Relaxed point defects in Ga4SnS7 (Pc)

Each is one defect in a periodic cell, named by the atoms that it adds and removes. Nearby atoms may have rearranged, and its site needn't be the most stable one. Unless it was free, the lattice is the bulk crystal's, which may come from another functional.

One S vacancy (Ga16S27Sn4, charge +2), relaxed in r2SCAN:
47
Lattice="7.3105 -6.4197 0.009 7.3105 6.4197 0.009 -3.542 0 12.0006" pbc="T T T"
Ga 7.366 -6.026 0.03
Ga 7.322 0.401 0.025
Ga 3.732 0.46 0.015
Ga 9.085 -2.738 0.132
Ga 11.008 0.465 0.165
Ga 9.169 3.686 0.154
Sn 5.445 -3.975 2.195
S 9.424 -2.697 2.329
S 3.799 0.349 2.312
S 7.334 0.406 2.324
S 0.014 0.475 2.316
S 11.1 0.374 2.423
Sn 5.533 2.369 2.369
S 9.465 3.703 2.358
Ga 1.945 1.558 2.823
Ga 9.19 1.567 2.945
S 7.355 4.831 5.142
S 7.38 -1.581 5.216
S 2.026 1.655 5.238
S 5.468 1.699 5.215
S 9.247 1.661 5.288
S 5.375 -4.689 5.399
Ga 7.342 -3.809 5.462
S 3.714 -1.725 5.489
S 3.752 4.695 5.521
Ga 1.888 -0.536 6.026
Ga 9.276 -0.492 6.031
Ga 5.481 -0.418 5.956
Ga 5.546 5.964 6.039
Ga 7.298 2.695 6.103
S -1.774 -0.382 8.335
S 1.93 -0.368 8.32
S 5.426 -0.439 8.278
S 9.313 -0.438 8.344
S 7.421 2.7 8.329
Sn 3.602 -2.419 8.473
Sn 3.881 4.015 8.538
Ga 0.075 -1.571 8.941
Ga 7.345 -0.908 9.195
S 5.646 -4.843 11.155
S 0.22 -1.698 11.246
S 5.651 1.538 11.212
S 3.715 -1.738 11.27
S 7.521 -1.683 11.287
S 3.763 4.668 11.3
S 1.997 1.676 11.443
S 9.291 1.641 11.506

One S vacancy (Ga16S27Sn4, charge -2), relaxed in r2SCAN:
47
Lattice="7.3105 -6.4197 0.009 7.3105 6.4197 0.009 -3.542 0 12.0006" pbc="T T T"
Ga 9.197 -2.672 0.145
Ga 11.104 0.462 0.082
Ga 9.167 3.732 0.115
S 3.836 0.371 2.234
S 0.063 0.366 2.268
S 7.37 0.456 2.315
S 9.378 3.735 2.336
S 9.285 -2.747 2.359
S 11.115 0.403 2.401
Sn 5.542 2.375 2.437
Sn 5.624 -4.092 2.705
Ga 1.939 1.512 2.921
Ga 9.245 1.598 2.973
S 5.495 1.745 5.12
S 7.347 4.838 5.137
S 2.02 1.604 5.169
S 5.587 -4.693 5.296
S 7.288 -1.639 5.268
S 9.249 1.652 5.311
S 3.751 -1.715 5.439
S 10.991 -1.673 5.488
Ga 1.944 -0.49 5.956
Ga 5.509 -0.378 5.993
Ga 5.493 6.025 5.956
Ga 9.096 -0.54 6.086
Ga 7.307 2.724 6.064
Ga 7.458 -3.844 6.765
S 5.377 -0.049 8.234
S -1.849 -0.366 8.26
S 1.866 -0.337 8.258
S 7.334 2.726 8.287
Sn 3.693 4.049 8.309
S 9.07 -0.634 8.359
Sn 3.927 -2.171 8.468
Ga 6.982 -1.972 8.824
Ga 0.035 -1.541 8.832
S 5.674 -4.803 11.15
S 0.211 -1.653 11.176
S 5.705 1.597 11.213
S 3.786 4.711 11.233
S 3.784 -1.673 11.276
S 7.516 -1.657 11.303
S 2.052 1.683 11.369
S 9.338 1.661 11.406
Ga 3.81 -5.99 11.972
Ga 0.227 0.503 11.951
Ga 3.846 0.457 12.008

One S vacancy (Ga16S27Sn4, charge +1, atomic moments summing to 0.6 μB), loosely relaxed in r2SCAN:
47
Lattice="7.3105 -6.4197 0.009 7.3105 6.4197 0.009 -3.542 0 12.0006" pbc="T T T"
Ga 3.825 0.408 0.01
Ga 9.167 -2.775 0.129
Ga 7.433 0.324 0.053
Ga 11.146 0.448 0.24
Ga 9.216 3.654 0.179
Sn 5.748 -3.911 2.201
S 0.133 0.452 2.228
S 9.528 -2.724 2.321
S 3.903 0.319 2.303
S 7.455 0.397 2.35
Sn 5.631 2.336 2.344
S 9.398 3.739 2.388
S 11.256 0.483 2.504
Ga 2.051 1.529 2.855
Ga 9.289 1.604 2.999
Ga 7.032 -3.796 4.848
S 1.838 1.688 5.189
S 5.361 1.751 5.153
S 7.221 4.892 5.155
S 7.31 -1.505 5.299
S 9.171 1.73 5.344
S 3.639 -1.65 5.495
S 10.978 -1.682 5.599
S 5.232 -4.614 5.847
Ga 5.45 -0.354 5.937
Ga 1.77 -0.46 5.994
Ga 9.18 -0.442 6.085
Ga 7.183 2.74 6.06
Ga 5.446 6.031 6.148
Sn 3.642 -2.451 8.237
S 1.856 -0.466 8.296
S 5.344 -0.395 8.282
S 7.11 2.651 8.293
S -1.852 -0.476 8.447
S 9.274 -0.362 8.391
Sn 3.788 3.953 8.489
Ga 0.022 -1.652 8.977
Ga 7.289 -0.81 9.215
S 5.763 -4.879 11.129
S 0.281 -1.768 11.274
S 3.797 -1.791 11.274
S 7.564 -1.679 11.277
S 5.77 1.493 11.282
S 3.808 4.598 11.307
S 2.11 1.588 11.429
S 9.392 1.568 11.422
Ga 3.921 -6.081 11.946

One S vacancy (Ga16S27Sn4, charge -1, atomic moments summing to 0.6 μB), relaxed in r2SCAN:
47
Lattice="7.3105 -6.4197 0.009 7.3105 6.4197 0.009 -3.542 0 12.0006" pbc="T T T"
Ga 7.337 -6.015 0.017
Ga 7.342 0.411 0.015
Ga 11.047 0.401 0.038
Ga 3.718 0.484 0.036
Ga 9.175 -2.698 0.121
Ga 9.148 3.684 0.108
S 9.333 -2.695 2.342
S 0.029 0.412 2.316
S 3.758 0.391 2.33
S 7.331 0.44 2.32
S 9.354 3.724 2.325
S 11.07 0.379 2.368
Sn 5.512 2.369 2.426
Sn 5.522 -4.074 2.503
Ga 9.207 1.585 2.948
Ga 1.879 1.596 2.966
S 7.356 -1.581 5.131
S 5.486 1.74 5.218
S 7.373 4.881 5.174
S 5.532 -4.628 5.265
S 1.947 1.708 5.275
S 9.258 1.687 5.29
S 3.727 -1.653 5.46
S 11.064 -1.628 5.474
Ga 9.174 -0.498 6.038
Ga 1.931 -0.428 6.011
Ga 5.557 -0.403 5.99
Ga 5.534 6.09 5.977
Ga 7.322 2.744 6.091
Ga 7.33 -3.645 6.468
S 9.155 -0.592 8.319
S 5.61 -0.459 8.276
S -1.779 -0.312 8.287
S 1.93 -0.32 8.324
S 7.385 2.746 8.318
Sn 3.806 4.106 8.346
Sn 3.754 -2.255 8.432
Ga 7.319 -2.125 8.735
Ga 0.066 -1.527 8.898
S 5.641 -4.839 11.177
S 0.202 -1.664 11.229
S 7.501 -1.722 11.225
S 5.647 1.551 11.182
S 3.774 4.697 11.241
S 3.746 -1.721 11.276
S 9.305 1.637 11.464
S 1.999 1.673 11.454

One S vacancy (Ga16S27Sn4, charge -3, atomic moments summing to 0.5 μB), relaxed in r2SCAN:
47
Lattice="7.3105 -6.4197 0.009 7.3105 6.4197 0.009 -3.542 0 12.0006" pbc="T T T"
Ga 9.249 -2.668 0.146
Ga 11.114 0.475 0.076
Ga 9.156 3.727 0.092
S 3.837 0.345 2.229
S 0.072 0.415 2.264
S 7.38 0.422 2.293
S 9.368 3.73 2.316
S 9.436 -2.763 2.359
S 11.114 0.412 2.392
Sn 5.543 2.346 2.431
Sn 5.591 -4.09 2.833
Ga 9.235 1.594 2.944
Ga 1.957 1.51 2.957
S 5.484 1.763 5.11
S 7.327 4.847 5.122
S 1.981 1.608 5.191
S 5.509 -4.743 5.298
S 7.288 -1.628 5.348
S 9.256 1.702 5.26
S 3.747 -1.707 5.451
S 10.926 -1.698 5.501
Ga 1.923 -0.477 5.985
Ga 5.506 -0.359 6.005
Ga 7.309 2.741 6.041
Ga 5.447 5.984 5.979
Ga 9.086 -0.467 6.073
Ga 7.391 -3.908 7.04
S 5.339 -0.06 8.235
S -1.878 -0.427 8.259
S 1.833 -0.31 8.251
S 9.175 -0.337 8.325
S 7.391 2.717 8.254
Sn 3.428 4.012 8.253
Sn 4.08 -2.316 8.35
Ga 7.154 -1.897 8.796
Ga 0.029 -1.54 8.782
S 0.197 -1.673 11.149
S 5.686 -4.809 11.155
S 5.694 1.588 11.199
S 3.829 -1.722 11.271
S 7.551 -1.638 11.292
S 3.775 4.728 11.265
S 2.062 1.643 11.381
S 9.33 1.672 11.366
Ga 0.226 0.47 11.942
Ga 3.79 -5.966 11.976
Ga 3.861 0.403 11.988

One Ga vacancy (Ga15S28Sn4, charge -3), relaxed in r2SCAN:
47
Lattice="7.3105 -6.4197 0.009 7.3105 6.4197 0.009 -3.542 0 12.0006" pbc="T T T"
Ga 11.008 0.481 0.048
Ga 9.021 -2.792 0.072
Ga 9.274 3.769 0.077
Sn 5.29 2.348 1.839
S 7.255 0.481 2.238
Sn 5.553 -4.081 2.322
S 9.055 -2.727 2.304
S 0.021 0.404 2.271
S 3.76 0.406 2.346
S 11.016 0.386 2.338
S 9.374 3.729 2.323
Ga 1.961 1.527 2.865
Ga 9.115 1.599 2.877
S 7.361 -1.59 5.225
S 9.255 1.632 5.238
S 7.39 4.81 5.207
S 5.499 -4.751 5.283
S 1.929 1.654 5.266
S 5.51 1.715 5.348
S 11.053 -1.683 5.43
S 3.753 -1.675 5.51
Ga 9.254 -0.518 6.044
Ga 5.536 5.955 6.048
Ga 7.34 -3.742 6.131
Ga 1.927 -0.493 6.069
Ga 5.524 -0.387 6.073
Ga 7.348 2.675 6.168
S 7.537 -3.735 8.347
S -1.759 -0.481 8.33
S 1.967 -0.377 8.359
S 5.549 -0.427 8.379
S 9.284 -0.42 8.364
S 7.7 2.715 8.358
Sn 3.706 -2.358 8.596
Sn 3.74 4.043 8.707
Ga 7.397 -1.607 8.974
Ga 0.12 -1.598 9.103
S 5.594 -4.765 11.071
S 3.698 -1.65 11.237
S 5.677 1.597 11.167
S 7.461 -1.68 11.294
S 0.196 -1.565 11.313
S 2.036 1.736 11.348
S 3.752 4.731 11.313
S 9.297 1.678 11.53
Ga 3.745 0.526 11.923
Ga 3.917 -5.917 11.958

One Ga vacancy (Ga15S28Sn4, charge -2, atomic moments summing to 0.7 μB), loosely relaxed in r2SCAN:
47
Lattice="7.3105 -6.4197 0.009 7.3105 6.4197 0.009 -3.542 0 12.0006" pbc="T T T"
Ga 10.972 0.5 0.014
Ga 9.211 3.797 0.047
Ga 9.134 -2.812 0.069
Sn 5.152 1.944 1.965
Sn 5.466 -4.027 2.274
S 9.598 -2.817 2.286
S 7.287 0.37 2.297
S 10.993 0.431 2.318
S -0.045 0.479 2.255
S 9.214 3.738 2.299
S 3.636 0.118 2.469
Ga 1.914 1.459 2.903
Ga 9.092 1.614 2.898
S 7.385 -1.565 5.201
S 9.258 1.678 5.233
S 7.408 4.86 5.201
S 5.505 -4.701 5.268
S 1.942 1.673 5.268
S 5.512 1.739 5.285
S 11.08 -1.65 5.446
S 3.752 -1.677 5.571
Ga 9.268 -0.474 6.026
Ga 5.539 -0.368 6.048
Ga 5.562 6.013 6.039
Ga 7.347 -3.708 6.125
Ga 1.937 -0.462 6.107
Ga 7.342 2.722 6.14
S 7.559 -3.691 8.339
S -1.737 -0.413 8.323
S 9.296 -0.358 8.334
S 7.626 2.731 8.339
S 1.979 -0.36 8.403
S 5.561 -0.392 8.355
Sn 3.738 -2.344 8.554
Sn 3.771 4.116 8.586
Ga 7.422 -1.556 8.943
Ga 0.111 -1.578 9.092
S 5.573 -4.782 11.049
S 5.615 1.607 11.158
S 3.747 -1.696 11.316
S 7.506 -1.654 11.257
S 0.195 -1.597 11.314
S 3.716 4.752 11.269
S 1.954 1.635 11.519
S 9.251 1.714 11.51
Ga 3.865 -5.894 11.93
Ga 3.783 0.464 11.989

One Sn vacancy (Ga16S28Sn3, charge -2), loosely relaxed in r2SCAN:
47
Lattice="7.3105 -6.4197 0.009 7.3105 6.4197 0.009 -3.542 0 12.0006" pbc="T T T"
Ga 7.338 -6.029 0.029
Ga 9.025 -2.725 0.117
Ga 7.248 0.538 0.077
Ga 10.983 0.456 0.074
Ga 3.776 0.63 0.087
Ga 9.195 3.72 0.134
S 8.89 -2.737 2.321
S -0.018 0.34 2.305
S 11.033 0.343 2.346
S 3.784 0.519 2.3
S 7.254 0.473 2.293
S 9.521 3.685 2.33
Sn 5.529 -4.1 2.397
Ga 1.904 1.54 2.834
Ga 9.094 1.541 2.862
S 7.37 -1.56 5.211
S 1.939 1.656 5.206
S 9.249 1.654 5.247
S 7.388 4.804 5.164
S 5.503 -4.727 5.254
S 5.475 1.744 5.349
S 3.786 -1.654 5.455
S 11.052 -1.695 5.507
Ga 1.938 -0.503 5.988
Ga 9.239 -0.48 6.049
Ga 5.564 5.978 5.999
Ga 7.356 -3.713 6.092
Ga 5.536 -0.348 6.058
Ga 7.327 2.671 6.147
S 7.493 -3.741 8.316
S -1.75 -0.435 8.294
S 1.986 -0.366 8.28
S 5.57 -0.413 8.369
S 9.287 -0.431 8.365
S 7.63 2.727 8.364
Sn 3.746 -2.321 8.531
Sn 3.776 4.038 8.456
Ga 0.135 -1.557 8.955
Ga 7.402 -1.615 8.975
S 1.988 1.612 11.135
S 5.596 -4.835 11.153
S 3.729 -1.64 11.21
S 5.632 1.593 11.182
S 7.466 -1.716 11.309
S 0.197 -1.59 11.258
S 3.773 4.682 11.261
S 9.285 1.634 11.491

One Sn vacancy (Ga16S28Sn3, charge -1, atomic moments summing to 0.7 μB), relaxed in r2SCAN:
47
Lattice="7.3105 -6.4197 0.009 7.3105 6.4197 0.009 -3.542 0 12.0006" pbc="T T T"
Ga 7.322 -6.015 0.02
Ga 7.283 0.447 0.027
Ga 9.054 -2.699 0.074
Ga 3.725 0.548 0.09
Ga 11.001 0.482 0.057
Ga 9.134 3.713 0.119
S 9.039 -2.675 2.307
S 7.411 0.208 2.287
S -0.055 0.391 2.311
S 3.662 0.414 2.324
S 11.067 0.367 2.344
S 9.299 3.676 2.34
Sn 5.51 -4.066 2.405
Ga 9.143 1.513 2.908
Ga 1.842 1.556 2.893
S 5.501 -4.717 5.249
S 7.38 -1.57 5.217
S 1.944 1.694 5.242
S 5.561 1.732 5.222
S 9.297 1.651 5.249
S 7.405 4.838 5.174
S 11.067 -1.694 5.504
S 3.778 -1.633 5.481
Ga 1.934 -0.464 6.019
Ga 5.558 -0.33 6.043
Ga 5.567 5.99 6.008
Ga 7.334 -3.706 6.122
Ga 9.25 -0.488 6.053
Ga 7.361 2.693 6.121
S 7.446 -3.721 8.345
S -1.749 -0.431 8.307
S 5.557 -0.365 8.346
S 1.99 -0.336 8.316
S 7.667 2.729 8.335
Sn 3.75 -2.318 8.425
S 9.288 -0.421 8.363
Sn 3.77 4.05 8.44
Ga 0.137 -1.556 8.942
Ga 7.384 -1.579 8.954
S 5.601 -4.831 11.177
S 3.707 -1.686 11.184
S 5.623 1.587 11.179
S 3.74 4.7 11.245
S 7.482 -1.682 11.291
S 0.178 -1.64 11.261
S 1.984 1.628 11.336
S 9.29 1.666 11.477

One interstitial S atom (Ga16S29Sn4, charge -2), relaxed in r2SCAN:
49
Lattice="7.3105 -6.4197 0.009 7.3105 6.4197 0.009 -3.542 0 12.0006" pbc="T T T"
Ga 7.301 0.369 0.06
Ga 10.961 0.422 0.098
Ga 9.226 3.675 0.139
Ga 7.291 -6.059 0.163
Ga 3.644 0.456 0.262
Ga 9.195 -2.826 0.48
Sn 5.969 3.086 1.659
S 3.47 3.258 2.156
S 10.759 0.108 2.317
S 7.015 0.529 2.311
Sn 5.447 -4.086 2.378
S 7.835 -2.974 2.375
S 3.428 -0.043 2.392
S -0.198 0.224 2.396
S 9.224 3.583 2.357
Ga 9.031 1.421 2.869
Ga 1.871 1.58 2.905
S 9.298 1.668 5.219
S 5.549 -4.679 5.341
S 7.456 -1.507 5.281
S 1.993 1.7 5.284
S 5.562 1.809 5.335
S 7.495 4.855 5.263
S 3.861 -1.614 5.534
S 3.848 4.781 5.551
Ga 7.403 -3.677 6.148
Ga 2.034 -0.44 6.092
Ga 9.328 -0.431 6.089
Ga 5.62 -0.289 6.071
Ga 5.668 6.044 6.072
Ga 7.422 2.701 6.183
S 7.525 -3.679 8.372
S -1.651 -0.453 8.369
S 2.075 -0.362 8.401
S 9.407 -0.39 8.386
S 5.654 -0.327 8.372
S 7.746 2.697 8.392
Sn 3.846 4.043 8.386
Sn 3.91 -2.293 8.551
Ga 0.225 -1.597 9.005
Ga 7.491 -1.534 8.979
S 5.598 1.561 11.181
S 3.846 4.682 11.219
S 5.582 -4.882 11.31
S 0.274 -1.694 11.313
S 3.916 -1.722 11.261
S 7.525 -1.688 11.254
S 1.925 1.589 11.417
S 9.267 1.622 11.553

One interstitial S atom (Ga16S29Sn4, charge -3, atomic moments summing to 0.6 μB), loosely relaxed in r2SCAN:
49
Lattice="7.3105 -6.4197 0.009 7.3105 6.4197 0.009 -3.542 0 12.0006" pbc="T T T"
Ga 7.267 0.381 0.027
Ga 10.979 0.422 0.065
Ga 9.196 3.669 0.128
Ga 7.307 -6.04 0.153
Ga 3.624 0.462 0.242
Ga 9.234 -2.697 0.572
Sn 5.951 3.069 1.79
S 10.762 0.072 2.278
S 7.041 0.466 2.291
S 3.541 3.224 2.285
S 9.245 3.551 2.346
Sn 5.483 -4.101 2.411
S 3.422 -0.086 2.359
S -0.2 0.189 2.38
S 7.807 -3.003 2.452
Ga 9.043 1.385 2.832
Ga 1.891 1.566 2.876
S 9.297 1.662 5.189
S 7.48 4.848 5.25
S 7.456 -1.499 5.291
S 1.996 1.669 5.265
S 5.563 1.787 5.299
S 5.542 -4.679 5.377
S 3.857 -1.616 5.482
S 3.846 4.78 5.539
Ga 7.428 -3.683 6.125
Ga 2.036 -0.463 6.075
Ga 9.339 -0.427 6.085
Ga 5.599 -0.305 6.067
Ga 5.656 6.037 6.079
Ga 7.414 2.69 6.15
S 7.632 -3.652 8.344
S -1.648 -0.43 8.372
S 2.051 -0.349 8.375
S 5.644 -0.337 8.365
S 9.417 -0.331 8.371
S 7.708 2.703 8.365
Sn 3.823 4.083 8.457
Sn 3.883 -2.283 8.69
Ga 0.217 -1.592 9.001
Ga 7.506 -1.511 8.964
S 3.805 -1.71 11.235
S 7.593 -1.659 11.201
S 5.59 1.557 11.168
S 3.832 4.694 11.206
S 0.25 -1.703 11.301
S 5.578 -4.84 11.355
S 1.9 1.616 11.441
S 9.28 1.632 11.533

One interstitial Ga atom (Ga17S28Sn4, charge +3), loosely relaxed in r2SCAN:
49
Lattice="7.3105 -6.4197 0.009 7.3105 6.4197 0.009 -3.542 0 12.0006" pbc="T T T"
Ga 3.715 0.497 0.012
Ga 7.368 0.456 0.029
Ga 9.299 3.698 0.133
S 11.065 0.318 2.25
S 9.15 -2.718 2.293
S 0.023 0.392 2.293
S 9.771 3.651 2.328
Sn 5.589 -4.005 2.418
S 3.731 0.372 2.362
S 7.347 0.548 2.372
Sn 5.454 2.217 2.517
Ga 11.161 -1.893 3.042
Ga 1.84 1.486 3.021
Ga 9.215 1.64 3.073
S 7.379 -1.568 5.127
S 7.465 4.86 5.143
S 5.494 -4.704 5.171
S 5.527 1.769 5.213
S 11.116 -1.651 5.33
S 1.976 1.727 5.289
S 9.325 1.679 5.358
S 3.784 -1.66 5.495
Ga 9.201 -0.508 6.031
Ga 5.57 -0.376 6.008
Ga 5.663 6.038 5.983
Ga 7.301 -3.692 6.094
Ga 1.98 -0.442 6.075
Ga 7.368 2.763 6.142
S 7.25 -3.753 8.304
Sn 3.827 -2.339 8.337
S 9.369 -0.517 8.295
S -1.785 -0.41 8.255
S 2.013 -0.34 8.349
S 5.591 -0.333 8.299
S 7.411 2.727 8.351
Sn 3.891 3.972 8.728
Ga 7.42 -1.603 8.821
Ga 0.139 -1.527 8.871
S 5.646 -4.833 11.15
S 7.567 -1.709 11.199
S 0.283 -1.624 11.216
S 5.644 1.591 11.153
S 3.712 -1.675 11.331
S 3.828 4.668 11.363
S 2.014 -4.729 11.465
S 2.003 1.798 11.705
Ga 7.51 0.459 11.86
Ga 3.819 -5.984 11.997
Ga 5.61 -2.668 11.953

One interstitial Ga atom (Ga17S28Sn4, charge +1), loosely relaxed in r2SCAN:
49
Lattice="7.3105 -6.4197 0.009 7.3105 6.4197 0.009 -3.542 0 12.0006" pbc="T T T"
Ga 9.069 -2.649 0.034
Ga 7.25 -5.913 0.134
Ga 9.093 3.797 0.201
Sn 5.43 2.572 2.032
S 9.305 -2.583 2.247
S 11.008 0.406 2.282
S 3.705 0.513 2.262
S 7.222 0.577 2.251
Sn 5.367 -3.957 2.404
S -0.052 0.548 2.411
S 9.513 3.753 2.388
Ga 1.83 1.699 2.801
Ga 9.148 1.611 2.882
S 11.076 -1.551 5.001
S 7.322 -1.601 5.132
S 7.38 4.829 5.139
S 9.26 1.605 5.217
S 1.878 1.683 5.19
S 5.588 1.717 5.205
S 5.438 -4.763 5.372
S 3.722 -1.671 5.433
Ga 9.234 -0.57 5.963
Ga 1.904 -0.516 6.025
Ga 5.512 -0.447 6.038
Ga 7.467 2.731 6.147
Ga 5.525 5.924 6.071
Ga 7.243 -3.699 6.16
Ga 3.766 2.853 6.31
S 9.343 -0.57 8.24
S 1.88 -0.357 8.31
S 5.5 -0.354 8.305
S 7.813 2.658 8.336
S 5.339 5.611 8.311
S 7.573 -3.697 8.359
Sn 3.643 -2.347 8.46
Ga 0.025 -1.648 8.906
Ga 7.355 -1.518 8.888
Sn 3.35 3.594 8.92
S 5.512 -4.804 11.131
S 5.561 1.694 11.146
S 3.658 -1.652 11.223
S 0.135 -1.64 11.234
S 7.45 -1.593 11.206
S 1.895 1.716 11.428
S 1.938 -4.633 11.523
S 3.605 4.767 11.615
Ga 0.046 0.51 11.971
Ga 3.754 0.478 11.962
Ga 7.411 0.57 12.001

One interstitial Ga atom (Ga17S28Sn4, charge +2, atomic moments summing to 0.7 μB), loosely relaxed in r2SCAN:
49
Lattice="7.3105 -6.4197 0.009 7.3105 6.4197 0.009 -3.542 0 12.0006" pbc="T T T"
Ga 10.95 0.521 0.018
Ga 7.263 -5.933 0.051
Ga 9.062 -2.681 0.068
Ga 9.128 3.724 0.161
Sn 5.436 2.552 2.007
S 9.281 -2.634 2.283
S 10.998 0.407 2.304
S -0.039 0.469 2.333
S 3.74 0.488 2.256
S 7.215 0.558 2.274
Sn 5.411 -3.989 2.354
S 9.437 3.768 2.354
Ga 1.844 1.634 2.778
Ga 9.134 1.621 2.879
S 11.027 -1.561 5.096
S 7.312 -1.585 5.153
S 9.246 1.635 5.224
S 1.888 1.679 5.21
S 5.534 1.712 5.247
S 7.367 4.838 5.16
S 5.449 -4.731 5.332
S 3.703 -1.668 5.423
Ga 9.176 -0.515 6.008
Ga 5.531 5.973 6.039
Ga 1.903 -0.525 6.062
Ga 5.486 -0.474 6.073
Ga 7.236 -3.68 6.178
Ga 7.432 2.74 6.151
Ga 3.737 2.816 6.274
S 1.899 -0.358 8.339
S 5.483 -0.396 8.338
S 9.291 -0.43 8.301
S 7.715 2.679 8.342
S 5.406 5.803 8.315
S 7.648 -3.692 8.358
Sn 3.626 -2.385 8.527
Sn 3.523 3.963 8.825
Ga 0.044 -1.618 8.925
Ga 7.346 -1.545 8.931
S 5.536 -4.818 11.111
S 5.57 1.637 11.131
S 0.149 -1.656 11.238
S 7.453 -1.638 11.241
S 3.647 -1.691 11.265
S 1.922 1.699 11.395
S 3.636 4.705 11.444
S 9.236 1.735 11.49
Ga 3.755 0.449 11.984
Ga 0.07 0.501 11.965

One interstitial Sn atom (Ga16S28Sn5, charge +4), loosely relaxed in r2SCAN:
49
Lattice="7.3105 -6.4197 0.009 7.3105 6.4197 0.009 -3.542 0 12.0006" pbc="T T T"
Ga 7.236 -6.011 0.021
Ga 9.182 -2.758 0.087
Ga 3.675 0.502 0.194
Sn 6.351 3.025 1.506
S 8.785 3.661 2.242
S -0.244 0.29 2.315
S 10.926 0.375 2.318
S 7.108 0.615 2.28
S 9.256 -2.86 2.43
Sn 5.4 -4.09 2.467
S 3.682 0.448 2.498
Ga 1.61 1.306 2.95
Ga 9.075 1.488 2.984
Sn 4.206 2.886 3.574
S 7.321 -1.586 5.102
S 1.91 1.655 5.213
S 7.422 4.858 5.218
S 5.479 -4.72 5.325
S 9.265 1.645 5.263
S 3.714 -1.727 5.484
S 11.088 -1.685 5.468
S 5.438 1.786 5.576
Ga 9.125 -0.51 6.014
Ga 1.968 -0.484 6.129
Ga 5.506 -0.505 6.076
Ga 5.644 6.02 6.122
Ga 7.305 -3.678 6.151
Ga 7.447 2.776 6.213
S 7.748 -3.743 8.325
S 9.34 -0.457 8.283
Sn 3.607 3.843 8.33
Sn 3.67 -2.481 8.39
S -1.826 -0.563 8.374
S 5.537 -0.487 8.35
S 2.019 -0.384 8.409
S 7.78 2.691 8.4
Ga 0.128 -1.584 8.943
Ga 7.423 -1.611 8.905
S 5.606 1.541 11.103
S 5.606 -4.92 11.233
S 7.54 -1.719 11.28
S 0.25 -1.645 11.339
S 3.723 -1.823 11.383
S 1.996 1.657 11.436
S 3.653 4.597 11.36
S 9.247 1.679 11.483
Ga 3.83 0.313 11.994
Ga 7.439 0.457 12.006
Ga 5.676 3.677 11.99

One interstitial Sn atom (Ga16S28Sn5, charge +2), relaxed in r2SCAN:
49
Lattice="7.3105 -6.4197 0.009 7.3105 6.4197 0.009 -3.542 0 12.0006" pbc="T T T"
Ga 10.979 0.542 0.04
Ga 7.275 -5.793 0.093
Ga 9.112 -2.643 0.091
Ga 9.145 3.718 0.157
Sn 5.437 2.463 2.079
S 3.732 0.422 2.217
S 7.243 0.478 2.249
S 9.415 -2.63 2.297
S 11.024 0.401 2.337
S -0.034 0.531 2.347
S 9.393 3.741 2.354
Sn 5.391 -3.964 2.458
Ga 1.882 1.64 2.789
Ga 9.129 1.582 2.883
S 5.495 1.568 5.049
S 7.405 -1.645 5.107
S 7.276 4.791 5.068
S 1.876 1.545 5.162
S 9.225 1.633 5.248
S 5.436 -4.719 5.31
S 3.718 -1.805 5.383
S 3.712 4.669 5.485
Ga 1.871 -0.658 5.914
Ga 5.528 -0.576 5.902
Ga 7.287 2.667 5.995
Ga 7.306 -3.746 6.113
Ga 9.185 -0.514 6.082
Ga 5.52 5.983 6.051
Sn 3.813 2.352 7.028
S 1.894 -0.579 8.22
S 5.489 -0.506 8.214
S 6.834 2.73 8.182
S 7.861 -3.624 8.271
S -1.73 -0.122 8.323
S 9.148 -0.081 8.349
Sn 3.735 -2.465 8.438
Ga -0.056 -1.59 8.869
Ga 7.417 -1.517 8.92
Sn 3.688 4.649 8.988
S 5.568 -4.764 11.122
S 5.577 1.627 11.146
S 0.133 -1.657 11.175
S 3.713 -1.697 11.204
S 7.489 -1.609 11.228
S 1.949 1.701 11.365
S 1.912 -4.619 11.482
S 3.664 4.835 11.517
Ga 0.099 0.508 11.929
Ga 3.752 0.43 11.958

One interstitial Sn atom (Ga16S28Sn5, charge +3, atomic moments summing to 0.7 μB), loosely relaxed in r2SCAN:
49
Lattice="7.3105 -6.4197 0.009 7.3105 6.4197 0.009 -3.542 0 12.0006" pbc="T T T"
Ga 10.974 0.442 0.029
Ga 9.128 -2.765 0.115
Ga 3.697 0.52 0.148
Sn 6.324 3.129 1.43
S 8.869 3.681 2.229
S -0.246 0.244 2.292
S 10.925 0.362 2.342
S 7.09 0.635 2.255
S 9.141 -2.875 2.408
S 3.653 0.405 2.435
Sn 5.414 -4.11 2.463
Ga 1.611 1.297 2.892
Ga 9.058 1.495 2.945
Sn 4.203 2.882 3.599
S 7.329 -1.551 5.149
S 1.894 1.633 5.176
S 9.22 1.671 5.242
S 7.399 4.845 5.234
S 5.491 -4.713 5.322
S 3.73 -1.725 5.488
S 11.046 -1.629 5.545
S 5.418 1.764 5.694
Ga 7.321 -3.667 6.144
Ga 1.967 -0.498 6.112
Ga 5.509 -0.498 6.138
Ga 9.123 -0.457 6.075
Ga 5.627 6.028 6.136
Ga 7.412 2.759 6.247
S 7.766 -3.761 8.317
S 9.317 -0.443 8.348
Sn 3.628 3.865 8.297
Sn 3.648 -2.506 8.413
S -1.791 -0.553 8.391
S 5.544 -0.547 8.408
S 2.04 -0.373 8.39
S 7.83 2.708 8.425
Ga 0.159 -1.569 8.963
Ga 7.434 -1.646 8.952
S 5.635 1.527 11.069
S 5.598 -4.91 11.209
S 3.713 -1.799 11.336
S 0.267 -1.654 11.337
S 7.523 -1.746 11.328
S 3.737 4.616 11.264
S 2.01 1.631 11.355
S 9.244 1.656 11.491
Ga 3.709 -6.029 11.997
Ga 3.824 0.338 11.979
Ga 5.709 3.652 11.98
